Relaxed surfaces of Nb6Ni16As4Ge3 (R-3m)

Miller indices refer to the conventional cell with roughly a = 8.0 Å, c = 19.7 Å. A slab's termination, or an adsorbate's site, needn't be the most stable one. Unless it was free, the lattice is the bulk crystal's, which may come from another functional.

A (10-11) slab (8 As, 6 Ge, 12 Nb and 32 Ni atoms), relaxed in r2SCAN with the first 22 atoms held:
58
Lattice="8.0208 0 0 -3.9944 6.9554 0 0 0 26.7145" pbc="T T F"
Ni 0.012 2.139 11.244
Ni -2.108 5.864 11.232
Ni 2.177 5.88 11.244
Ni 4.018 2.317 12.042
Ge -1.981 3.468 11.998
As 2.029 3.468 11.998
Ni 0.041 4.62 11.955
As -3.978 6.946 11.998
Ge 0.032 6.946 11.998
Ni 1.881 1.057 12.753
Ni 6.167 1.073 12.765
Ni 4.047 4.798 12.753
Nb -1.566 5.55 13.95
Nb 0.008 2.768 13.964
Nb 1.63 5.57 13.964
Ni 4.018 0.805 14.178
Ni 2.71 3.074 14.181
Ni 5.329 3.07 14.178
Ni -3.983 6.949 14.275
As 2.029 1.147 15.278
Ge 6.04 1.147 15.278
As 4.042 4.625 15.278
As 1.751 5.639 6.64
Nb 3.946 0.391 7.605
Nb 2.345 3.224 7.607
Ni 6.553 0.572 7.736
Ni 1.404 0.808 7.742
Ni 3.799 5.382 7.734
Ni 0.059 4.65 7.867
Nb 5.037 2.898 8.036
As -0.164 2.33 8.485
Ge -2.049 5.657 8.571
Ni -3.975 6.942 9.665
Ni 1.377 3.908 9.796
Ni 0.098 6.152 9.779
Ni -1.213 3.884 9.861
Nb 2.484 1.397 9.971
Nb 3.961 4.248 10.046
Nb 5.661 1.285 10.059
Ni 0.033 1.522 16.376
Ni 4.057 2.295 16.406
Ni -2.638 6.172 16.391
Ni 2.723 6.171 16.377
Nb -1.565 3.698 16.504
Nb 1.622 3.706 16.539
Nb 0.043 6.475 16.506
Ni 2.153 1.248 17.766
Ni 5.925 1.215 17.793
Ni 4.017 4.471 17.766
Ni 0.03 4.629 18.308
Ni -3.959 6.938 18.4
Ge 0.018 2.29 18.646
As -1.981 5.792 18.647
Ge 2.053 5.803 18.648
As 4.036 2.309 18.831
Ni 4.02 0.032 18.97
Ni 2.059 3.454 18.988
Ni 6.003 3.457 18.967

A (0001) slab (8 As, 6 Ge, 12 Nb and 32 Ni atoms), relaxed in r2SCAN with the first 22 atoms held:
58
Lattice="8.0368 0 0 -4.0184 6.9601 0 0 0 26.6558" pbc="T T F"
Ni 4.018 0.176 11.192
Ni 2.161 3.392 11.192
Ni 5.876 3.392 11.192
Ni 0 4.64 11.946
Ni 0 0 11.97
As 0 2.32 11.958
As 4.018 2.32 11.958
As -2.009 5.8 11.958
As 2.009 5.8 11.958
Ni 2.161 1.248 12.723
Ni 5.876 1.248 12.723
Ni 4.018 4.464 12.723
Nb -1.619 3.705 13.932
Nb 1.619 3.705 13.932
Nb 0 6.509 13.932
Ni 0 1.511 14.109
Ni -2.71 6.205 14.109
Ni 2.71 6.205 14.109
Ni 4.018 2.32 14.25
Ge 2.009 1.16 15.229
Ge 6.028 1.16 15.229
Ge 4.018 4.64 15.229
Ni 2.69 1.553 7.499
Ni 5.347 1.553 7.499
Ni 4.018 3.854 7.499
Nb 0 1.686 7.738
Nb -2.558 6.117 7.738
Nb 2.558 6.117 7.738
Ni 0 4.64 7.859
Ge -1.981 3.496 8.516
Ge 1.981 3.496 8.516
Ge 0 6.927 8.516
Ni 4.018 2.32 9.615
Ni 0 3.152 9.849
Ni -1.288 5.384 9.849
Ni 1.288 5.384 9.849
Nb 1.663 0.96 9.94
Nb 6.373 0.96 9.94
Nb 4.018 5.039 9.94
Ni 0 0 16.323
Ni 4.018 0.76 16.356
Ni 2.668 3.1 16.356
Ni 5.369 3.1 16.356
Nb 0 2.782 16.455
Nb -1.61 5.569 16.455
Nb 1.61 5.569 16.455
Ni 1.862 1.075 17.699
Ni 6.175 1.075 17.699
Ni 4.018 4.81 17.699
Ni 0 4.64 18.291
Ni 4.018 2.32 18.357
As 4.018 0.009 18.601
As 2.017 3.476 18.601
As 6.02 3.476 18.601
As 0 0 18.795
Ni 0 2.281 18.914
Ni -2.043 5.82 18.914
Ni 2.043 5.82 18.914

A (10-14) slab (12 As, 9 Ge, 18 Nb and 48 Ni atoms), relaxed in r2SCAN with the first 39 atoms held:
87
Lattice="8.0368 0 0 0 11.3544 0 0 0 27.1175" pbc="T T F"
Ni 0 1.844 11.4
Ni 0 9.395 11.435
Nb 2.399 5.604 11.707
Nb 5.637 5.604 11.707
Ni 4.018 1.265 11.982
Ni 4.018 9.986 11.97
Ge 2.009 2.776 12.114
Ge 6.028 2.776 12.114
As 2.009 8.454 12.114
As 6.028 8.454 12.114
Ni 0 4.288 12.245
Ni 0 6.921 12.258
Nb 1.619 11.304 12.521
Nb 6.418 11.304 12.521
Ni 4.018 3.709 12.827
Ni 4.018 7.513 12.792
Ni 2.71 1.856 14.133
Ni 5.327 1.856 14.133
Nb 0 2.207 14.101
Ni 1.857 4.292 14.111
Ni 6.18 4.292 14.111
As 0 5.609 14.119
As 4.018 5.609 14.119
Ni 1.857 6.927 14.127
Ni 6.18 6.927 14.127
Nb 0 9.012 14.136
Ni 2.71 9.363 14.105
Ni 5.327 9.363 14.105
Ge 4.018 11.287 14.119
Ni 4.018 3.706 15.446
Ni 4.018 7.51 15.411
Nb 1.619 11.27 15.717
Nb 6.418 11.27 15.717
Ni 0 4.298 15.98
Ni 0 6.93 15.993
As 2.009 2.765 16.124
As 6.028 2.765 16.124
Ge 2.009 8.442 16.124
Ge 6.028 8.442 16.124
Ni 4.018 4.279 7.656
Ni 4.018 6.991 7.659
As 1.994 2.891 7.999
As 6.043 2.891 7.999
Ni 0 4.404 8.048
Ge 1.98 8.357 8.015
Ge 6.057 8.357 8.015
Ni 0 6.872 8.069
Ni 4.018 1.812 8.406
Ni 4.018 9.434 8.391
Nb 2.176 5.617 8.579
Nb 5.861 5.617 8.579
Ni 0 1.955 8.836
Ni 0 9.287 8.846
As 4.018 11.292 9.838
As 0 11.292 9.999
Ni 2.156 1.282 10.13
Ni 5.881 1.282 10.13
Ni 1.314 3.672 10.115
Ni 6.722 3.672 10.115
Ni 1.304 7.553 10.146
Ni 6.733 7.553 10.146
Nb 4.018 7.72 10.134
Ni 2.153 9.948 10.108
Ni 5.883 9.948 10.108
Nb 4.018 3.529 10.169
Ge 0 5.609 10.232
Ni 4.018 1.141 16.3
Ni 4.018 10.019 16.286
Nb 2.408 5.606 16.555
Nb 5.629 5.606 16.555
Ni 0 1.821 16.815
Ni 0 9.404 16.827
Ni 2.129 1.201 17.999
Ni 5.908 1.201 17.999
Nb 4.018 3.218 18.001
Nb 4.018 7.993 18.005
Ni 2.132 9.997 17.997
Ni 5.904 9.997 17.997
Ni 1.343 3.609 18.19
Ni 6.694 3.609 18.19
Ge 0 5.601 18.235
Ni 1.339 7.601 18.2
Ni 6.698 7.601 18.2
As 0 11.289 18.188
As 4.018 11.285 18.525
Nb 2.604 5.611 19.113
Nb 5.433 5.611 19.113

A (11-20) slab (12 As, 9 Ge, 18 Nb and 48 Ni atoms), relaxed in r2SCAN with the first 39 atoms held:
87
Lattice="8.0208 0 0 -0.032 11.3544 0 0 0 27.1456" pbc="T T F"
As 1.997 2.839 11.018
Ge 6.008 2.839 11.018
Ge 1.981 8.516 11.018
As 5.992 8.516 11.018
Ni 4.015 1.317 11.17
Ni 3.974 10.037 11.17
Nb 2.396 5.69 11.408
Nb 5.593 5.665 11.408
Ni 0.009 1.924 11.719
Ni 7.98 9.43 11.719
Ge 0 0 13.027
As 4.01 0 13.027
Ni 2.145 1.306 13.027
Ni 5.88 1.326 13.027
Nb 4.018 3.402 13.027
Ni 1.316 3.778 13.027
Ni 6.718 3.773 13.027
As -0.016 5.677 13.027
Ni 1.271 7.582 13.027
Ni 6.672 7.577 13.027
Nb 3.971 7.952 13.027
Ni 2.108 10.028 13.027
Ni 5.843 10.048 13.027
Ni 0.009 1.924 14.336
Ni 7.98 9.43 14.336
Nb 2.396 5.69 14.646
Nb 5.593 5.665 14.646
Ni 4.015 1.317 14.884
Ni 3.974 10.037 14.884
As 1.997 2.839 15.037
Ge 6.008 2.839 15.037
Ge 1.981 8.516 15.037
As 5.992 8.516 15.037
Ni 8.001 4.36 15.189
Ni -0.012 6.995 15.189
Nb 6.423 0.012 15.427
Nb 1.566 11.342 15.427
Ni 3.986 3.753 15.737
Ni 4.003 7.601 15.737
Nb 6.61 0.022 8.044
Nb 1.379 11.333 8.044
As -0.016 5.677 8.65
As 4.01 0 8.914
Ni 5.322 2.016 8.945
Ge 3.994 5.677 8.943
Ni 2.666 9.339 8.945
Ni 2.679 2.002 8.959
Ni 5.31 9.352 8.959
Nb -0.007 2.358 9.138
Ni 1.889 4.415 9.135
Ni 6.092 4.405 9.135
Ni 1.897 6.949 9.135
Ni 6.1 6.939 9.135
Nb -0.025 8.996 9.138
Ni 3.986 3.789 10.34
Ni 4.002 7.566 10.34
Nb 6.421 0.007 10.598
Nb 1.568 11.347 10.598
Ni 7.995 4.43 10.84
Ni -0.007 6.925 10.84
As 4.01 0 16.885
Ni 2.698 1.938 17.028
Ni 5.291 1.932 17.024
Nb 8.008 2.066 16.995
Ni 1.865 4.353 17.016
Ni 6.124 7.001 17.016
Nb -0.019 9.288 16.995
Ni 2.697 9.422 17.024
Ni 5.291 9.416 17.028
Ni 6.134 4.322 17.058
Ni 1.855 7.033 17.058
Ge 3.994 5.677 17.151
As -0.016 5.677 17.306
Ni 3.995 3.656 18.322
Ni 3.994 7.698 18.322
Nb 6.163 0.007 18.581
Nb 1.826 11.347 18.581
Ni 0.02 3.802 18.738
Ni 7.968 7.553 18.738
Ni 4.042 1.236 19.148
Ge 5.998 2.752 19.123
Ge 1.991 8.603 19.123
Ni 3.947 10.119 19.148
As 2.03 2.704 19.159
As 5.958 8.65 19.159
Ni 8.001 1.345 19.495
Ni -0.012 10.01 19.495
